Relaxed point defects in AsInSe (Cmcm)

Each is one defect in a periodic cell, named by the atoms that it adds and removes. Nearby atoms may have rearranged, and its site needn't be the most stable one. Unless it was free, the lattice is the bulk crystal's, which may come from another functional.

One In vacancy (As18In17Se18), relaxed in r2SCAN+rVV10:
53
Lattice="-6.5853 -9.7921 0 13.1707 0 0 0 0 12.1105" pbc="T T T"
As 6.585 -9.201 1.009
As -1.246 -8.228 1.009
As 1.246 -8.228 1.009
In -4.501 -7.51 1.009
In 4.501 -7.51 1.009
Se -2.108 -3.665 1.009
Se 2.108 -3.665 1.009
Se 6.585 -3.601 1.009
Se 0 -6.635 2.659
Se -4.068 -6.123 3.038
Se 4.068 -6.123 3.038
In 2.473 -2.181 3.026
In 10.698 -2.181 3.026
As 4.482 -0.435 2.987
As 8.689 -0.435 2.987
In 6.585 -2.125 3.079
As 0 -0.886 3.058
Se 6.585 -3.883 4.925
As 6.585 -9.116 5.031
Se -2.106 -3.804 4.956
Se 2.106 -3.804 4.956
In 0 -7.591 5.123
In -4.393 -7.548 5.107
In 4.393 -7.548 5.107
As -2.203 -9.134 5.152
As 2.203 -9.134 5.152
Se 4.454 -5.965 7.064
Se 8.716 -5.965 7.064
Se 0 -5.948 7.064
In 6.585 -2.578 7.064
In 2.207 -2.428 7.064
In 10.964 -2.428 7.064
As 4.431 -0.904 7.064
As 8.739 -0.904 7.064
As 0 -0.805 7.064
As -2.203 -9.134 8.977
As 2.203 -9.134 8.977
In 0 -7.591 9.006
In -4.393 -7.548 9.021
In 4.393 -7.548 9.021
As 6.585 -9.116 9.098
Se 6.585 -3.883 9.204
Se -2.106 -3.804 9.173
Se 2.106 -3.804 9.173
Se -4.068 -6.123 11.091
Se 4.068 -6.123 11.091
In 2.473 -2.181 11.103
In 10.698 -2.181 11.103
In 6.585 -2.125 11.05
As 0 -0.886 11.071
As 4.482 -0.435 11.142
As 8.689 -0.435 11.142
Se 0 -6.635 11.47
